Relaxed surfaces of InZnGeAs3 (I-42d)

Miller indices refer to the conventional cell with roughly a = 5.8 Å, c = 34.9 Å. A slab's termination, or an adsorbate's site, needn't be the most stable one. Unless it was free, the lattice is the bulk crystal's, which may come from another functional.

A (110) slab (36 As, 12 Ge, 12 In and 12 Zn atoms), relaxed in r2SCAN:
72
Lattice="8.2147 0 0 -4.1073 17.3925 0 0 0 24.6594" pbc="T T F"
As -0.011 10.477 6.794
As 4.172 15.834 6.85
As 4.145 4.344 6.931
As -0.08 15.748 6.911
As -0.052 4.431 7.132
As 4.115 10.451 7.145
In 1.944 9.064 7.581
Zn 2.09 14.759 7.647
Zn 2.085 3.264 7.707
Ge 6.082 3.268 7.693
In -1.937 9.051 7.658
Ge -2.101 14.711 7.685
Zn 4.141 5.563 9.119
Zn 0.021 11.51 9.061
In 4.103 17.238 9.114
In -0.019 17.255 9.087
Ge 0.031 5.655 9.247
As 2.093 6.997 9.152
As 2.044 1.475 9.35
As 6.146 1.467 9.265
As 6.177 6.993 9.262
Ge 4.092 11.632 9.273
As -2.024 12.945 9.314
As 2.024 12.972 9.298
As 4.094 4.262 11.243
As -0.011 10.225 11.227
Zn 6.148 2.887 11.326
As -0.002 4.262 11.307
In 2.07 8.599 11.305
As 4.12 10.238 11.293
As 0.032 15.726 11.254
As 4.076 15.676 11.269
Ge 2.053 2.86 11.371
In 6.156 8.605 11.358
Ge 2.034 14.313 11.359
Zn -2.028 14.375 11.354
Ge 4.088 5.617 13.301
Zn 0.026 5.678 13.305
Ge -0.001 11.556 13.289
Zn 4.095 11.583 13.333
In 4.102 17.301 13.302
As 2.043 1.529 13.432
As 6.174 1.542 13.366
As 2.086 7.029 13.405
As 6.13 6.98 13.391
As -2.055 12.958 13.352
As 2.04 12.958 13.417
In 0.016 17.295 13.355
As 0.03 4.248 15.345
As -0.009 10.171 15.31
Ge 6.146 2.936 15.386
As 4.077 4.276 15.361
As 4.092 10.163 15.395
Ge -2.023 14.351 15.412
As 4.123 15.689 15.398
In 6.157 8.542 15.545
Zn 2.087 14.26 15.541
As 0.039 15.693 15.508
Zn 2.074 2.813 15.598
In 2.035 8.559 15.572
In 0.117 0.354 17.002
Ge -0.047 6.015 16.974
Zn 4.143 6.063 17.013
Zn 0.031 11.961 16.953
Ge 4.028 11.964 16.966
In 3.997 0.368 17.078
As 6.168 1.755 17.515
As -2.106 13.127 17.528
As 1.974 7.052 17.749
As 2.091 13.04 17.729
As 6.225 7.138 17.81
As 2.043 1.781 17.865

A (106) slab (60 As, 20 Ge, 20 In and 20 Zn atoms), relaxed in r2SCAN:
120
Lattice="5.8086 0 0 0 49.2408 0 0 0 22.8256" pbc="T T F"
As 1.469 26.554 6.714
As 1.421 38.924 6.73
As 1.538 31 7.03
As 1.317 1.827 7.106
As 1.35 14.044 7.066
As 1.6 43.38 7.09
As 1.456 10.184 7.213
As 1.716 18.447 7.22
As 1.469 22.444 7.192
As 1.54 34.792 7.152
As 1.779 6.231 7.314
As 1.41 47.163 7.26
In 0.336 28.704 7.514
Zn 0.349 24.569 7.576
Zn 0.339 36.909 7.568
In 0.334 41.115 7.567
In 0.285 16.353 7.757
Zn 0.342 20.387 7.763
Ge 0.284 32.826 7.797
In 0.285 4.181 7.863
Zn 0.369 8.155 7.939
Ge 0.263 12.074 7.905
Ge 0.287 45.148 7.936
Ge 0.219 49.121 7.956
In 2.696 26.602 9.046
In 2.696 38.983 9.021
As 4.203 24.43 9.075
As 4.208 36.833 9.05
Ge 2.769 22.424 9.201
Zn 2.763 30.742 9.231
Ge 2.855 34.812 9.223
In 2.781 2.03 9.347
In 2.792 14.298 9.328
As 4.274 20.444 9.318
As 4.246 28.784 9.297
As 4.232 32.759 9.312
As 4.211 41.133 9.346
Zn 2.726 43.105 9.337
Zn 2.697 10.097 9.388
As 4.212 12.083 9.403
Ge 2.8 18.469 9.393
Zn 2.769 47.045 9.429
As 4.191 49.066 9.447
Ge 2.798 6.203 9.525
As 4.271 8.161 9.47
As 4.241 16.48 9.539
As 4.242 45.072 9.48
As 4.215 4.183 9.646
In 5.685 24.596 11.222
As 1.408 34.771 11.231
In 5.717 36.944 11.192
Zn 5.737 20.456 11.305
As 1.389 22.452 11.267
As 1.346 26.777 11.344
Ge 5.663 28.718 11.31
As 1.348 30.722 11.272
Zn 5.777 32.755 11.26
As 1.382 39.124 11.344
Ge 5.67 41.056 11.325
As 1.352 18.418 11.413
As 1.342 43.038 11.413
Ge 5.663 8.118 11.516
As 1.346 10.059 11.482
Zn 5.737 16.38 11.52
Ge 5.67 45.021 11.501
As 1.382 46.953 11.482
As 1.408 2.065 11.595
Zn 5.777 4.081 11.565
As 1.348 6.114 11.553
In 5.685 12.24 11.604
As 1.389 14.384 11.559
In 5.717 49.133 11.633
As 4.215 32.653 13.18
As 4.241 20.356 13.286
Ge 2.798 30.633 13.301
As 4.242 41.005 13.346
Ge 2.8 18.367 13.433
As 4.212 24.753 13.422
Zn 2.697 26.739 13.438
As 4.271 28.675 13.356
As 4.191 37.011 13.378
Zn 2.769 39.032 13.397
As 4.232 4.077 13.514
As 4.246 8.052 13.529
As 4.274 16.392 13.508
In 2.792 22.538 13.498
In 2.781 34.806 13.478
Zn 2.726 42.972 13.488
As 4.211 44.943 13.48
Ge 2.855 2.024 13.603
Zn 2.763 6.094 13.595
Ge 2.769 14.412 13.624
As 4.208 0.003 13.776
In 2.696 10.234 13.78
As 4.203 12.406 13.75
In 2.696 47.094 13.805
Ge 0.263 24.762 14.921
Zn 0.369 28.681 14.886
Ge 0.219 36.956 14.869
Ge 0.287 40.928 14.889
Ge 0.284 4.01 15.028
In 0.285 32.655 14.963
Zn 0.342 16.449 15.062
In 0.285 20.483 15.068
Zn 0.349 12.267 15.25
In 0.336 8.132 15.312
In 0.334 44.962 15.258
Zn 0.339 49.168 15.257
As 1.779 30.605 15.512
As 1.469 14.392 15.633
As 1.716 18.389 15.605
As 1.456 26.652 15.613
As 1.41 38.914 15.565
As 1.54 2.044 15.674
As 1.317 35.009 15.72
As 1.6 42.697 15.736
As 1.538 5.836 15.796
As 1.35 22.792 15.76
As 1.469 10.282 16.111
As 1.421 47.153 16.095

A (105) slab (36 As, 12 Ge, 12 In and 12 Zn atoms), relaxed in r2SCAN with the first 26 atoms held:
72
Lattice="5.8086 0 0 -2.9043 22.6578 0 0 0 27.4932" pbc="T T F"
Zn 0 22.57 11.406
As 1.437 20.572 11.629
Zn 0 18.573 11.852
As 1.46 16.597 12.13
In 0 14.442 12.186
As 1.424 12.264 12.27
Ge 0 10.286 12.5
As 1.452 8.302 12.755
Zn 0 6.314 12.967
As 1.48 4.35 13.23
In 0 2.182 13.301
As -1.46 22.649 13.4
Ge 2.904 20.684 13.615
As -1.437 18.71 13.858
Ge 2.904 16.736 14.102
As -1.46 14.772 14.317
In 2.904 12.581 14.416
As 4.385 10.413 14.487
Zn 2.904 8.449 14.75
As 4.356 6.46 14.961
Ge 2.904 4.477 15.216
As 4.328 2.499 15.447
In 2.904 0.321 15.53
As 1.46 20.824 15.586
Zn 0 18.847 15.864
As 1.437 16.849 16.088
As 1.672 20.514 7.449
As 3.681 2.201 7.538
As 1.449 15.981 7.635
Zn 0.26 22.468 7.938
As 1.542 12.084 8.041
In 0.335 18.34 8.067
As 1.975 8.157 8.465
Ge 0.34 14.031 8.562
As 1.637 3.459 8.724
Zn 0.479 10.073 8.942
In 0.529 6.094 9.085
Ge -0.22 1.811 9.187
As -1.622 22.485 9.443
Ge 2.82 20.494 9.596
In 2.867 16.349 9.891
As -1.51 18.552 9.856
As -1.525 14.135 10.041
Zn 2.808 12.109 10.22
As 4.387 10.176 10.472
Ge 2.957 8.183 10.712
As 4.407 6.147 10.916
In 2.865 4.013 11.043
As 4.328 1.906 11.24
Zn 0.06 14.781 16.255
As 1.465 12.828 16.569
As 1.373 8.605 16.689
In -0.151 10.793 16.807
Ge 0.016 6.597 16.991
As 1.458 4.604 17.211
Zn -0.084 2.676 17.5
As 1.396 0.653 17.665
In 2.905 21.092 17.809
As -1.445 18.907 17.855
Ge 2.968 16.898 18.047
As -1.536 14.826 18.155
In 3.272 8.773 18.488
Zn 3.378 4.731 18.733
Ge 2.551 13.008 18.818
As 4.246 11.124 19.041
Ge 3.281 0.777 19.129
As 4.75 6.7 19.161
Zn 0.233 15.547 19.513
In 0.445 19.159 19.595
As 4.439 2.732 19.654
As 1.502 21.511 20.071
As 1.884 17.056 20.251

A (112) slab (36 As, 12 Ge, 12 In and 12 Zn atoms), relaxed in r2SCAN with the first 24 atoms held:
72
Lattice="8.2147 0 0 0 17.8709 0 0 0 25.3432" pbc="T T F"
In 2.054 7.047 11.167
In 6.161 7.047 11.167
In 0 15.983 11.167
In 4.107 15.983 11.167
As 4.122 8.628 11.514
As 2.039 17.564 11.514
As 8.2 8.617 11.564
As 6.175 17.552 11.564
Zn 0 3.697 12.486
Ge 4.107 3.667 12.479
Ge 2.054 12.602 12.479
Zn 6.161 12.633 12.486
As 2.079 4.997 12.808
As 6.135 5.004 12.78
As 0.026 13.939 12.78
As 4.082 13.933 12.808
Zn 2.054 0.518 13.846
Zn 4.107 9.454 13.846
Ge 6.161 0.549 13.853
Ge 0 9.484 13.853
As 0.011 1.874 14.155
As 4.097 1.869 14.176
As 2.064 10.805 14.176
As 6.15 10.81 14.155
As 6.184 0.973 7.274
As 8.192 9.909 7.274
As 2.054 0.895 7.519
As 4.107 9.831 7.519
In 6.244 8.328 7.726
In 1.954 8.368 7.692
In 4.207 17.303 7.692
In 8.132 17.264 7.726
Ge 0.028 4.473 8.279
Ge 6.133 13.408 8.279
As 6.232 5.916 8.724
As 1.975 5.977 8.707
As 4.186 14.912 8.707
As 8.143 14.852 8.724
Zn 4.076 4.849 8.963
Zn 2.085 13.784 8.963
Zn 6.214 1.402 9.744
Zn 8.162 10.338 9.744
Ge 2.023 1.522 9.874
Ge 4.138 10.457 9.874
As 4.143 2.768 10.19
As 8.19 2.86 10.182
As 2.018 11.704 10.19
As 6.186 11.795 10.182
In 6.162 5.915 15.309
In 2.039 5.97 15.291
In 4.122 14.905 15.291
In 8.214 14.851 15.309
As 4.108 7.569 15.423
As 8.208 7.611 15.417
As 2.053 16.505 15.423
As 6.167 16.547 15.417
Zn 4.076 2.76 16.544
Ge 8.203 2.801 16.494
Zn 2.085 11.695 16.544
Ge 6.173 11.736 16.494
As 2.002 4.068 17.022
As 4.159 13.003 17.022
As 6.176 4.037 17.114
As 8.2 12.972 17.114
Ge 2.127 0.056 17.358
Zn 6.158 0.071 17.395
Zn 0.003 9.006 17.395
Ge 4.034 8.991 17.358
As 0.069 1.03 18.212
As 6.092 9.966 18.212
As 4.063 0.944 18.31
As 2.098 9.88 18.31
